Relaxed structures from a DFT study of Cu at the coincidence interface of Mo(001) with TiN(001)

They can include metastable forms and reference structures, such as a clean host or a free molecule. Learned potentials proposed many of the starting structures, and made any amorphous part.

A periodic cell (CuMo73N36Ti36), relaxed in r2SCAN with the first 26 atoms held:
146
Lattice="6.3013 6.3013 0 -6.3013 6.3013 0 -0.3913 -0.3913 23.6406" pbc="T T T"
Ti 0.128 2.231 19.224
N -2.032 6.373 19.151
Ti 2.118 4.221 19.257
N -4.114 4.291 19.339
Ti 0.077 6.375 19.267
Ti -2.03 8.482 19.267
Ti 2.101 8.51 19.252
Ti 0.106 10.506 19.252
Ti -2.035 4.213 19.351
N 0.045 4.298 19.352
N 4.235 4.281 19.358
N 2.178 6.338 19.358
Ti -4.191 6.37 19.351
Ti 4.269 6.372 19.354
N 0.043 8.448 19.354
N -4.107 8.45 19.352
N 0.029 0.049 19.465
N -2.054 2.132 19.465
Mo -3.588 4.816 21.495
Mo -0.289 4.812 21.5
Mo 2.977 5.08 21.509
Mo -3.592 8.115 21.5
Mo -0.277 8.128 21.508
Mo -0.518 1.585 21.584
Mo 3.044 7.966 21.555
Mo -0.438 11.449 21.555
Mo 0.076 2.179 0.998
Mo -3.079 5.326 0.983
Mo 0.062 5.329 0.975
Mo 3.201 5.305 0.984
Mo -3.074 8.467 0.977
Mo 0.056 8.461 0.977
Mo 3.199 8.477 0.998
Mo 0.073 11.604 0.998
Mo 1.644 3.748 2.529
Mo -1.509 3.755 2.534
Mo -4.651 6.895 2.534
Mo -1.508 6.897 2.518
Mo 1.635 6.895 2.527
Mo -1.509 10.039 2.528
Mo 1.642 10.047 2.541
Mo 4.794 6.897 2.578
Mo 0.073 2.176 4.133
Mo -3.081 5.324 4.142
Mo 0.069 5.331 4.131
Mo 3.22 5.324 4.143
Mo -3.074 8.474 4.133
Mo 0.068 8.472 4.139
Mo 3.215 8.478 4.141
Mo 0.073 11.619 4.141
Mo -1.506 3.763 5.682
Mo 1.656 3.76 5.688
Mo -4.643 6.899 5.681
Mo -1.506 6.899 5.721
Mo 1.655 6.902 5.69
Mo 4.799 6.902 5.687
Mo -1.502 10.06 5.691
Mo 1.652 10.057 5.706
Mo 0.089 2.193 7.23
Mo -3.079 5.324 7.306
Mo 0.096 5.349 7.291
Mo 3.232 5.333 7.313
Mo -3.055 8.501 7.29
Mo 0.073 8.477 7.261
Mo 3.195 8.48 7.287
Mo 0.076 11.601 7.288
Mo -1.366 3.637 8.752
Mo 1.649 3.752 8.842
Mo 1.713 6.853 8.826
Mo -4.768 7.037 8.751
Mo 4.908 7.012 8.76
Mo -1.55 10.116 8.829
Mo -1.597 6.81 8.916
Mo 1.742 10.145 8.895
Mo 0.058 8.46 10.02
Mo 0.077 5.603 10.508
Mo -2.809 8.482 10.503
Mo 0.036 2.135 10.569
Mo 2.826 8.436 10.645
Mo 0.036 11.232 10.643
Mo 4.047 6.151 10.929
Mo -2.161 4.394 11.001
Mo -4.012 6.244 11.003
Cu 2.162 4.267 11.207
Ti 0.067 8.47 12.578
N 0.063 6.336 12.81
N 2.171 8.446 12.838
N -2.069 8.467 12.807
N 0.041 10.576 12.838
N 0.051 2.154 12.887
Ti 0.028 0.106 12.959
Ti -1.998 2.133 12.958
Ti 2.11 2.173 12.99
Ti -4.204 4.199 13.002
Ti 0.068 4.212 12.989
N -2.047 4.254 13.012
N 4.233 6.336 12.994
N -4.152 6.358 13.012
Ti -1.972 6.433 12.954
Ti 2.093 6.367 12.985
Ti -2.039 10.496 12.984
N 2.145 4.247 13.118
Ti -2.047 4.255 15.034
Ti -4.15 6.356 15.034
N -2.045 6.359 15.025
Ti 0.054 6.384 15.044
Ti 4.252 6.354 15.047
Ti -2.02 8.46 15.044
N 0.056 8.46 15.019
N -2.058 2.153 15.075
Ti 0.047 2.151 15.114
N -4.147 4.258 15.06
N 0.048 4.267 15.076
Ti 2.154 4.258 15.114
N 4.258 4.258 15.058
N -6.251 6.347 15.077
N 2.155 6.362 15.058
N -4.138 8.452 15.075
Ti 2.132 8.46 15.06
Ti 0.054 10.536 15.06
Ti 0.037 0.055 17.241
Ti -2.049 2.139 17.241
N 0.054 2.158 17.189
N -2.048 4.247 17.203
Ti -4.127 4.277 17.169
Ti 0.029 4.28 17.196
N 2.156 4.26 17.2
Ti 4.264 4.289 17.203
N -4.158 6.358 17.203
Ti -2.053 6.353 17.184
N 0.062 6.363 17.178
Ti 2.184 6.368 17.202
N 4.26 6.364 17.22
Ti -4.126 8.434 17.195
Ti 0.043 8.447 17.194
N -2.042 8.468 17.178
N 2.156 8.462 17.18
N 0.058 10.561 17.18
Mo 1.246 3.35 22.993
Mo -1.905 3.371 23.029
Mo -5.034 6.501 23.028
Mo -1.908 6.497 22.954
Mo 1.226 6.502 22.99
Mo -1.903 9.632 22.99
Mo 1.236 9.641 23.005
Mo 4.387 6.49 23.178

A periodic cell (CuMo73N36Ti36), relaxed in r2SCAN with the first 26 atoms held:
146
Lattice="6.3013 6.3013 0 -6.3013 6.3013 0 -0.3913 -0.3913 23.6406" pbc="T T T"
Ti 0.128 2.231 19.224
N -2.032 6.373 19.151
Ti 2.118 4.221 19.257
N -4.114 4.291 19.339
Ti 0.077 6.375 19.267
Ti -2.03 8.482 19.267
Ti 2.101 8.51 19.252
Ti 0.106 10.506 19.252
Ti -2.035 4.213 19.351
N 0.045 4.298 19.352
N 4.235 4.281 19.358
N 2.178 6.338 19.358
Ti -4.191 6.37 19.351
Ti 4.269 6.372 19.354
N 0.043 8.448 19.354
N -4.107 8.45 19.352
N 0.029 0.049 19.465
N -2.054 2.132 19.465
Mo -3.588 4.816 21.495
Mo -0.289 4.812 21.5
Mo 2.977 5.08 21.509
Mo -3.592 8.115 21.5
Mo -0.277 8.128 21.508
Mo -0.518 1.585 21.584
Mo 3.044 7.966 21.555
Mo -0.438 11.449 21.555
Mo 0.099 2.171 0.991
Mo -3.057 5.318 0.978
Mo 0.085 5.321 0.976
Mo 3.225 5.296 0.982
Mo -3.05 8.458 0.974
Mo 0.081 8.452 0.978
Mo 3.221 8.468 0.999
Mo 0.095 11.595 0.997
Mo -1.476 3.745 2.528
Mo 1.678 3.736 2.521
Mo -4.617 6.884 2.528
Mo -1.473 6.887 2.512
Mo 1.669 6.884 2.532
Mo -1.475 10.029 2.53
Mo 1.674 10.035 2.54
Mo 4.826 6.883 2.576
Mo 0.116 2.161 4.111
Mo -3.036 5.311 4.133
Mo 0.115 5.32 4.134
Mo 3.264 5.307 4.133
Mo -3.027 8.46 4.132
Mo 0.116 8.46 4.146
Mo 3.258 8.461 4.15
Mo 0.116 11.601 4.143
Mo -1.455 3.745 5.665
Mo 1.71 3.744 5.668
Mo -4.594 6.877 5.669
Mo -1.45 6.886 5.701
Mo 1.71 6.883 5.713
Mo 4.843 6.873 5.682
Mo -1.45 10.037 5.704
Mo 1.708 10.037 5.716
Mo 0.143 2.161 7.174
Mo -3.011 5.314 7.291
Mo 3.288 5.305 7.288
Mo 0.14 5.361 7.286
Mo -2.962 8.461 7.279
Mo 0.145 8.46 7.283
Mo 3.265 8.46 7.29
Mo 0.141 11.562 7.286
Mo 1.604 3.602 8.732
Mo -1.287 3.661 8.717
Mo -4.696 7.022 8.731
Mo 5.016 6.96 8.721
Mo 1.861 6.764 8.909
Mo -1.482 6.852 8.894
Mo -1.487 10.075 8.893
Mo 1.865 10.161 8.909
Mo 0.355 8.465 10.037
Cu 3.394 8.46 10.213
Mo 0.095 2.155 10.526
Mo 0.072 5.718 10.663
Mo -2.605 8.466 10.679
Mo 0.063 11.207 10.667
Mo -2.165 4.497 10.944
Mo 2.304 4.352 11.005
Mo 4.14 6.127 10.956
Mo -4.002 6.27 11.004
Ti 0.017 8.465 12.735
N 0.037 6.336 12.836
N -2.079 8.463 12.841
Ti -2.106 2.162 12.898
N 0.015 2.159 12.871
N 0.034 10.59 12.853
Ti 0.029 0.126 12.975
Ti 2.087 2.163 12.987
Ti -4.219 4.167 12.976
Ti 0.032 4.195 12.977
N -2.08 4.252 12.976
N 2.136 4.257 13.028
N -4.166 6.367 13.02
Ti -2.001 6.404 12.996
N 4.223 6.372 12.991
Ti 2.085 6.456 12.977
N 2.105 8.46 13.014
Ti -2.003 10.524 13.009
Ti -2.068 4.242 15.019
Ti -4.168 6.366 15.041
N -2.062 6.353 15.04
Ti 0.045 6.377 15.037
Ti 4.235 6.38 15.039
Ti -2.048 8.467 15.046
N 0.032 8.464 15.029
N 0.034 0.054 15.079
N -2.07 2.161 15.063
Ti 0.031 2.162 15.111
N 2.145 2.159 15.075
N -4.163 4.264 15.063
N 0.032 4.27 15.066
Ti 2.133 4.255 15.06
N 4.242 4.273 15.07
N 2.139 6.363 15.064
Ti 2.116 8.464 15.11
Ti 0.044 10.548 15.062
Ti 0.028 0.059 17.239
N 0.044 2.161 17.185
N -2.055 4.248 17.199
Ti -4.134 4.283 17.19
Ti 0.026 4.28 17.19
N 2.147 4.263 17.184
Ti 4.248 4.29 17.198
N -4.166 6.361 17.207
Ti -2.063 6.353 17.185
N 0.055 6.363 17.178
Ti 2.177 6.362 17.207
N 4.253 6.369 17.218
Ti -4.133 8.442 17.194
N -2.052 8.47 17.179
Ti 0.032 8.451 17.196
N 2.148 8.463 17.202
N 0.048 10.566 17.181
Ti -2.054 2.144 17.254
Mo -1.897 6.493 22.949
Mo 1.259 3.347 22.992
Mo -1.893 3.367 23.028
Mo -5.025 6.496 23.026
Mo 1.235 6.499 22.991
Mo -1.89 9.628 22.991
Mo 1.249 9.635 23.003
Mo 4.397 6.488 23.177

A periodic cell (CuMo73N36Ti36), relaxed in r2SCAN with the first 26 atoms held:
146
Lattice="6.3013 6.3013 0 -6.3013 6.3013 0 -0.3913 -0.3913 23.6406" pbc="T T T"
Ti 0.128 2.231 19.224
N -2.032 6.373 19.151
Ti 2.118 4.221 19.257
N -4.114 4.291 19.339
Ti 0.077 6.375 19.267
Ti -2.03 8.482 19.267
Ti 2.101 8.51 19.252
Ti 0.106 10.506 19.252
Ti -2.035 4.213 19.351
N 0.045 4.298 19.352
N 4.235 4.281 19.358
N 2.178 6.338 19.358
Ti -4.191 6.37 19.351
Ti 4.269 6.372 19.354
N 0.043 8.448 19.354
N -4.107 8.45 19.352
N 0.029 0.049 19.465
N -2.054 2.132 19.465
Mo -3.588 4.816 21.495
Mo -0.289 4.812 21.5
Mo 2.977 5.08 21.509
Mo -3.592 8.115 21.5
Mo -0.277 8.128 21.508
Mo -0.518 1.585 21.584
Mo 3.044 7.966 21.555
Mo -0.438 11.449 21.555
Mo 0.068 2.172 0.987
Mo -3.087 5.319 0.98
Mo 0.056 5.322 0.975
Mo 3.195 5.298 0.981
Mo -3.081 8.46 0.977
Mo 0.049 8.454 0.975
Mo 3.192 8.47 0.998
Mo 0.065 11.597 0.997
Mo -1.521 3.747 2.53
Mo 1.636 3.74 2.521
Mo -4.66 6.883 2.53
Mo -1.517 6.888 2.514
Mo 1.624 6.886 2.533
Mo -1.519 10.03 2.532
Mo 1.631 10.036 2.541
Mo 4.78 6.884 2.578
Mo 0.059 2.164 4.104
Mo -3.093 5.312 4.139
Mo 0.057 5.324 4.129
Mo 3.206 5.31 4.139
Mo -3.083 8.462 4.13
Mo 0.056 8.462 4.143
Mo 3.197 8.463 4.138
Mo 0.058 11.602 4.138
Mo -1.527 3.746 5.673
Mo 1.642 3.747 5.669
Mo -4.661 6.878 5.672
Mo -1.522 6.884 5.706
Mo 1.638 6.883 5.708
Mo 4.771 6.876 5.69
Mo -1.522 10.043 5.709
Mo 1.635 10.041 5.711
Mo 0.06 2.164 7.143
Mo -3.091 5.314 7.301
Mo 0.058 5.34 7.295
Mo 3.209 5.311 7.296
Mo -3.066 8.464 7.294
Mo 0.056 8.461 7.255
Mo 3.183 8.462 7.295
Mo 0.057 11.588 7.296
Mo -1.352 3.572 8.747
Mo 1.474 3.579 8.741
Mo -4.832 7.05 8.743
Mo 4.949 7.053 8.752
Mo -1.61 6.797 8.885
Mo 1.727 6.791 8.882
Mo -1.615 10.133 8.883
Mo 1.731 10.134 8.878
Mo 0.062 8.468 9.973
Mo 0.062 5.664 10.611
Mo -2.754 8.466 10.601
Mo 2.85 8.46 10.615
Mo 0.057 11.258 10.612
Cu 0.089 2.183 10.792
Mo -2.2 4.411 10.98
Mo 2.311 4.42 10.985
Mo -3.995 6.203 10.98
Mo 4.106 6.209 10.989
Ti 0.061 8.464 12.545
N 0.059 6.35 12.82
N -2.055 8.463 12.816
N 2.171 8.46 12.835
N 0.056 10.575 12.836
N 0.055 2.158 12.924
Ti 0.058 0.122 12.983
Ti -1.981 2.162 12.984
Ti 2.098 2.163 12.987
Ti -4.208 4.196 13.007
Ti 0.06 4.2 12.987
N -2.045 4.264 12.999
N 2.163 4.266 13.009
N -4.141 6.36 12.999
Ti -1.977 6.428 12.991
Ti 2.096 6.427 13.008
N 4.258 6.361 13.012
Ti -1.978 10.499 13.006
Ti -2.037 4.255 15.038
Ti -4.15 6.366 15.038
N -2.045 6.36 15.035
Ti 0.06 6.389 15.041
Ti -2.015 8.465 15.041
N 0.06 8.464 15.034
N -2.054 2.161 15.087
Ti 0.058 2.161 15.141
N -4.139 4.265 15.065
N 0.056 4.275 15.074
Ti 2.152 4.255 15.056
N 4.259 4.267 15.066
N -6.243 6.351 15.087
N 2.163 6.362 15.066
Ti 4.268 6.369 15.057
N -4.129 8.461 15.073
Ti 2.133 8.465 15.066
Ti 0.058 10.537 15.066
Ti 0.042 0.055 17.241
Ti -2.049 2.144 17.24
N 0.057 2.161 17.199
Ti -4.126 4.279 17.174
N -2.045 4.25 17.206
Ti 0.039 4.285 17.191
N 2.159 4.263 17.183
Ti 4.261 4.287 17.192
N -4.154 6.36 17.206
Ti -2.049 6.356 17.181
N 0.066 6.366 17.179
Ti 2.183 6.364 17.192
N 4.262 6.366 17.225
Ti -4.121 8.443 17.191
N -2.039 8.471 17.178
Ti 0.046 8.45 17.203
N 2.159 8.464 17.181
N 0.06 10.563 17.181
Mo -1.912 6.493 22.95
Mo 1.241 3.345 22.992
Mo -1.91 3.368 23.029
Mo -5.038 6.497 23.028
Mo 1.223 6.498 22.992
Mo -1.907 9.629 22.992
Mo 1.232 9.637 23.003
Mo 4.384 6.489 23.179

A slab (CuMo73N36Ti36), relaxed in r2SCAN with the first 26 atoms held:
146
Lattice="6.3013 6.3013 0 -6.3013 6.3013 0 0 0 35.49" pbc="T T F"
Ti 0.128 2.231 12.841
N -2.032 6.373 12.768
Ti 2.118 4.221 12.874
Ti 0.077 6.375 12.884
Ti -2.03 8.482 12.884
Ti 2.101 8.51 12.869
Ti 0.106 10.506 12.869
Ti -2.035 4.213 12.968
N -4.114 4.291 12.956
N 0.045 4.298 12.969
N 4.235 4.281 12.975
N 2.178 6.338 12.975
Ti -4.191 6.37 12.968
Ti 4.269 6.372 12.971
N 0.043 8.448 12.971
N -4.107 8.45 12.969
N 0.029 0.049 13.082
N -2.054 2.132 13.082
Mo -3.588 4.816 15.112
Mo -0.289 4.812 15.117
Mo 2.977 5.08 15.126
Mo -3.592 8.115 15.117
Mo -0.277 8.128 15.126
Mo -0.518 1.585 15.201
Mo 3.044 7.966 15.172
Mo -0.438 11.449 15.172
N 0.052 2.156 6.526
N -2.043 4.259 6.495
N 2.16 4.264 6.509
N -4.146 6.362 6.495
N 0.057 6.362 6.499
N 4.257 6.362 6.512
N -2.044 8.463 6.498
N 2.162 8.458 6.517
N 0.053 10.567 6.517
Ti 0.056 0.06 6.684
Ti -2.045 2.161 6.684
Ti 2.158 2.159 6.675
Ti -4.143 4.263 6.677
Ti 0.055 4.263 6.675
Ti 4.256 4.261 6.679
Ti -2.044 6.361 6.652
Ti 2.158 6.36 6.679
Ti 0.055 8.46 6.673
N -2.045 6.361 8.646
N 0.056 0.061 8.691
N -2.043 2.16 8.691
Ti 0.06 2.164 8.718
N 2.158 2.157 8.674
N -4.142 4.264 8.68
Ti -2.045 4.257 8.668
N 0.053 4.263 8.674
Ti 2.15 4.254 8.69
N 4.259 4.261 8.679
Ti -4.149 6.361 8.669
Ti 0.061 6.362 8.677
N 2.157 6.363 8.679
Ti 4.259 6.363 8.692
Ti -2.043 8.465 8.676
N 0.055 8.46 8.669
Ti 2.152 8.468 8.702
Ti 0.063 10.557 8.701
Ti 0.039 0.058 10.83
Ti -2.046 2.143 10.833
N 0.057 2.162 10.809
N -2.043 4.249 10.832
Ti -4.121 4.285 10.791
Ti 0.038 4.279 10.782
N 2.155 4.259 10.808
Ti 4.254 4.294 10.808
Ti -2.058 6.348 10.798
N -4.156 6.362 10.831
N 0.064 6.363 10.81
Ti 2.19 6.358 10.807
Ti -4.126 8.443 10.782
N -2.042 8.47 10.81
Ti 0.046 8.452 10.77
N 2.158 8.463 10.813
N 0.058 10.563 10.813
N 4.263 6.367 10.853
Mo 1.242 3.344 16.613
Mo -1.915 6.489 16.564
Mo 1.224 6.496 16.614
Mo -1.907 9.627 16.613
Mo 1.232 9.635 16.625
Mo -1.909 3.364 16.654
Mo -5.04 6.494 16.654
Mo 4.383 6.485 16.807
Mo -3.481 4.92 18.233
Mo -0.338 4.926 18.23
Mo 2.802 4.902 18.234
Mo -3.476 8.064 18.23
Mo -0.344 8.057 18.228
Mo 2.795 8.074 18.248
Mo -0.326 11.197 18.248
Mo -0.325 1.775 18.257
Mo -1.912 3.345 19.806
Mo 1.239 3.339 19.794
Mo -5.055 6.487 19.808
Mo -1.911 6.488 19.77
Mo 1.231 6.485 19.794
Mo -1.916 9.63 19.792
Mo 1.237 9.638 19.811
Mo 4.389 6.486 19.855
Mo -0.337 1.762 21.391
Mo -3.488 4.911 21.377
Mo -0.337 4.913 21.381
Mo 2.811 4.91 21.385
Mo -3.486 8.062 21.381
Mo -0.34 8.059 21.376
Mo 2.813 8.062 21.385
Mo -0.335 11.21 21.385
Mo 1.238 3.334 22.939
Mo -1.914 6.485 22.945
Mo -1.915 3.334 22.961
Mo -5.065 6.479 22.971
Mo 1.238 6.489 22.97
Mo 4.388 6.485 22.973
Mo -1.912 9.637 22.956
Mo 1.237 9.633 22.983
Mo -0.346 1.752 24.53
Mo -3.494 4.896 24.516
Mo -0.346 4.924 24.528
Mo 2.82 4.922 24.527
Mo -3.479 8.052 24.529
Mo -0.33 8.065 24.524
Mo 2.802 8.067 24.52
Mo -0.332 11.197 24.517
Mo -1.932 3.329 26.122
Mo 1.237 3.34 26.065
Mo -5.064 6.456 26.141
Mo -1.918 6.467 26.124
Mo 4.388 6.47 26.14
Mo -1.893 9.63 26.119
Mo 1.238 6.514 26.162
Mo 1.24 9.656 26.208
Mo -0.524 7.961 27.546
Mo 2.959 7.991 27.531
Mo -0.327 1.871 27.606
Mo 2.734 4.83 27.594
Mo -3.429 4.936 27.552
Mo -0.256 4.851 27.593
Mo -3.484 8.171 27.607
Mo -0.387 11.231 27.551
Cu -5.059 6.528 28.835
Mo 1.239 3.259 28.985

A slab (CuMo73N36Ti36), relaxed in r2SCAN with the first 26 atoms held:
146
Lattice="6.3013 6.3013 0 -6.3013 6.3013 0 0 0 35.49" pbc="T T F"
Ti 0.128 2.231 12.841
N -2.032 6.373 12.768
Ti 2.118 4.221 12.874
Ti 0.077 6.375 12.884
Ti -2.03 8.482 12.884
Ti 2.101 8.51 12.869
Ti 0.106 10.506 12.869
Ti -2.035 4.213 12.968
N -4.114 4.291 12.956
N 0.045 4.298 12.969
N 4.235 4.281 12.975
N 2.178 6.338 12.975
Ti -4.191 6.37 12.968
Ti 4.269 6.372 12.971
N 0.043 8.448 12.971
N -4.107 8.45 12.969
N 0.029 0.049 13.082
N -2.054 2.132 13.082
Mo -3.588 4.816 15.112
Mo -0.289 4.812 15.117
Mo 2.977 5.08 15.126
Mo -3.592 8.115 15.117
Mo -0.277 8.128 15.126
Mo -0.518 1.585 15.201
Mo 3.044 7.966 15.172
Mo -0.438 11.449 15.172
N 0.052 2.156 6.526
N -2.043 4.259 6.495
N 2.16 4.264 6.509
N -4.146 6.362 6.495
N 0.057 6.362 6.499
N 4.258 6.362 6.512
N -2.044 8.463 6.498
N 2.162 8.458 6.517
N 0.053 10.567 6.517
Ti 0.056 0.059 6.684
Ti -2.045 2.161 6.684
Ti 2.158 2.158 6.675
Ti -4.143 4.263 6.677
Ti 0.055 4.262 6.675
Ti 4.256 4.261 6.678
Ti -2.044 6.361 6.652
Ti 2.158 6.36 6.679
Ti 0.056 8.46 6.673
N -2.045 6.361 8.646
N 0.056 0.06 8.691
N -2.043 2.16 8.691
Ti 0.06 2.164 8.718
N 2.158 2.157 8.674
N -4.142 4.264 8.68
Ti -2.045 4.257 8.668
N 0.053 4.262 8.674
Ti 2.15 4.254 8.69
N 4.259 4.261 8.679
Ti -4.149 6.361 8.668
Ti 0.061 6.362 8.676
N 2.157 6.363 8.679
Ti 4.259 6.363 8.692
Ti -2.043 8.465 8.676
N 0.055 8.46 8.669
Ti 2.152 8.468 8.702
Ti 0.062 10.557 8.701
Ti 0.039 0.058 10.831
Ti -2.046 2.143 10.833
N 0.057 2.162 10.809
N -2.043 4.249 10.832
Ti -4.121 4.285 10.79
Ti 0.038 4.279 10.782
N 2.156 4.259 10.807
Ti 4.254 4.294 10.809
Ti -2.057 6.348 10.799
N -4.156 6.362 10.831
N 0.064 6.363 10.81
Ti 2.19 6.358 10.807
Ti -4.126 8.443 10.781
N -2.042 8.47 10.81
Ti 0.047 8.452 10.769
N 2.159 8.463 10.813
N 0.058 10.563 10.813
N 4.263 6.367 10.853
Mo 1.243 3.347 16.613
Mo -1.912 6.491 16.562
Mo 1.225 6.499 16.611
Mo -1.905 9.628 16.607
Mo 1.233 9.637 16.621
Mo -1.909 3.366 16.652
Mo -5.039 6.496 16.651
Mo 4.384 6.487 16.806
Mo -3.479 4.926 18.237
Mo -0.336 4.93 18.229
Mo 2.803 4.906 18.234
Mo -3.474 8.069 18.23
Mo -0.341 8.061 18.233
Mo 2.798 8.079 18.246
Mo -0.326 11.202 18.249
Mo -0.324 1.779 18.257
Mo 1.241 3.343 19.791
Mo -1.91 3.352 19.802
Mo -5.053 6.493 19.798
Mo -1.909 6.497 19.764
Mo 1.234 6.491 19.794
Mo -1.913 9.637 19.783
Mo 1.24 9.645 19.802
Mo 4.392 6.493 19.854
Mo -0.338 1.771 21.39
Mo -3.484 4.919 21.387
Mo -0.336 4.922 21.378
Mo 2.814 4.916 21.39
Mo -3.483 8.068 21.381
Mo -0.336 8.069 21.394
Mo 2.816 8.07 21.379
Mo -0.335 11.218 21.388
Mo 1.24 3.346 22.946
Mo -5.063 6.492 22.947
Mo -1.908 6.497 22.937
Mo -1.909 9.642 22.942
Mo -1.915 3.343 22.958
Mo 1.239 6.498 22.973
Mo 4.387 6.493 22.974
Mo 1.237 9.64 22.974
Mo -0.36 1.77 24.524
Mo -3.48 4.906 24.522
Mo -0.345 4.936 24.523
Mo 2.818 4.93 24.521
Mo -3.458 8.069 24.528
Mo 2.805 8.07 24.5
Mo -0.345 11.205 24.524
Mo -0.325 8.069 24.562
Mo 1.236 3.342 26.067
Mo -5.065 6.492 26.066
Mo -1.921 6.469 26.097
Mo 1.267 6.478 26.148
Mo -1.921 9.669 26.097
Mo 1.268 9.659 26.148
Mo -1.925 3.333 26.156
Mo 4.376 6.506 26.159
Cu -0.385 8.069 27.469
Mo 2.816 8.07 27.5
Mo -0.244 1.772 27.624
Mo 2.761 4.812 27.592
Mo -0.299 4.879 27.587
Mo -3.533 5.018 27.593
Mo -0.295 11.266 27.587
Mo -3.53 8.068 27.664
Mo 1.264 3.363 28.96
Mo -5.032 6.476 28.956

A slab (CuMo74N36Ti36), relaxed in r2SCAN with the first 26 atoms held:
147
Lattice="6.3013 6.3013 0 -6.3013 6.3013 0 0 0 35.49" pbc="T T F"
Ti 0.128 2.231 12.841
N -2.032 6.373 12.768
Ti 2.118 4.221 12.874
Ti 0.077 6.375 12.884
Ti -2.03 8.482 12.884
Ti 2.101 8.51 12.869
Ti 0.106 10.506 12.869
Ti -2.035 4.213 12.968
N -4.114 4.291 12.956
N 0.045 4.298 12.969
N 4.235 4.281 12.975
N 2.178 6.338 12.975
Ti -4.191 6.37 12.968
Ti 4.269 6.372 12.971
N 0.043 8.448 12.971
N -4.107 8.45 12.969
N 0.029 0.049 13.082
N -2.054 2.132 13.082
Mo -3.588 4.816 15.112
Mo -0.289 4.812 15.117
Mo 2.977 5.08 15.126
Mo -3.592 8.115 15.117
Mo -0.277 8.128 15.126
Mo -0.518 1.585 15.201
Mo 3.044 7.966 15.172
Mo -0.438 11.449 15.172
N 0.052 2.156 6.526
N -2.043 4.259 6.495
N 2.16 4.264 6.509
N -4.146 6.362 6.495
N 0.057 6.362 6.499
N 4.258 6.361 6.512
N -2.044 8.463 6.498
N 2.162 8.458 6.517
N 0.053 10.567 6.517
Ti 0.056 0.06 6.684
Ti -2.044 2.161 6.684
Ti 2.158 2.158 6.675
Ti -4.143 4.262 6.677
Ti 0.055 4.262 6.675
Ti 4.256 4.261 6.679
Ti -2.044 6.361 6.652
Ti 2.158 6.36 6.679
Ti 0.056 8.46 6.673
N -2.045 6.361 8.646
N 0.056 0.06 8.691
N -2.043 2.16 8.691
Ti 0.06 2.164 8.717
N 2.158 2.157 8.674
N -4.142 4.264 8.68
Ti -2.045 4.257 8.668
N 0.053 4.262 8.674
Ti 2.15 4.254 8.69
N 4.259 4.261 8.679
Ti -4.149 6.361 8.668
Ti 0.061 6.362 8.676
N 2.158 6.363 8.679
Ti 4.259 6.363 8.692
Ti -2.043 8.465 8.676
N 0.055 8.46 8.669
Ti 2.152 8.468 8.702
Ti 0.062 10.557 8.701
Ti 0.039 0.058 10.831
Ti -2.046 2.143 10.833
N 0.057 2.162 10.809
N -2.043 4.249 10.832
Ti -4.121 4.285 10.79
Ti 0.038 4.279 10.782
N 2.155 4.259 10.808
Ti 4.254 4.294 10.809
Ti -2.057 6.348 10.799
N -4.156 6.362 10.831
N 0.064 6.363 10.81
Ti 2.19 6.358 10.807
Ti -4.126 8.443 10.782
N -2.042 8.47 10.811
Ti 0.046 8.452 10.769
N 2.158 8.463 10.813
N 0.058 10.563 10.813
N 4.263 6.367 10.853
Mo 1.241 3.347 16.613
Mo -1.914 6.49 16.564
Mo 1.223 6.498 16.612
Mo -1.907 9.627 16.61
Mo 1.232 9.637 16.625
Mo -1.91 3.365 16.651
Mo -5.041 6.496 16.652
Mo 4.382 6.487 16.806
Mo -3.482 4.924 18.234
Mo -0.338 4.93 18.231
Mo 2.8 4.906 18.234
Mo -3.476 8.067 18.232
Mo -0.344 8.061 18.229
Mo 2.794 8.077 18.248
Mo -0.326 1.778 18.259
Mo -0.328 11.2 18.25
Mo 1.238 3.343 19.794
Mo -1.913 3.352 19.8
Mo -5.056 6.491 19.799
Mo -1.914 6.495 19.77
Mo 1.23 6.49 19.796
Mo -1.916 9.637 19.785
Mo 1.236 9.642 19.807
Mo 4.388 6.492 19.855
Mo -0.338 1.767 21.395
Mo -3.488 4.916 21.382
Mo -0.338 4.918 21.383
Mo 2.81 4.914 21.387
Mo -3.487 8.066 21.385
Mo -0.343 8.065 21.377
Mo 2.811 8.067 21.387
Mo -0.338 11.215 21.391
Mo 1.236 3.347 22.944
Mo -5.066 6.492 22.946
Mo -1.912 6.49 22.948
Mo -1.916 9.641 22.947
Mo -1.914 3.339 22.951
Mo 1.237 6.498 22.977
Mo 4.385 6.49 22.975
Mo 1.236 9.64 22.979
Mo -0.359 1.764 24.532
Mo -3.486 4.902 24.529
Mo -0.347 4.927 24.534
Mo 2.816 4.924 24.533
Mo -3.466 8.062 24.533
Mo -0.334 8.067 24.52
Mo 2.803 8.069 24.521
Mo -0.342 11.201 24.529
Mo -1.936 3.338 26.123
Mo 1.237 3.35 26.074
Mo -5.065 6.477 26.071
Mo -1.904 6.509 26.145
Mo -1.894 9.637 26.12
Mo 1.235 6.506 26.155
Mo 4.374 6.509 26.151
Mo 1.235 9.621 26.184
Mo -0.343 4.811 27.604
Mo 2.807 4.801 27.605
Mo -3.537 5.001 27.584
Mo -0.456 8.082 27.559
Mo 2.913 8.082 27.556
Mo -0.286 11.308 27.587
Mo -0.259 1.766 27.657
Mo -3.566 8.059 27.656
Cu 1.234 6.43 28.834
Mo 1.23 3.435 28.995
Mo -5.063 6.527 28.989
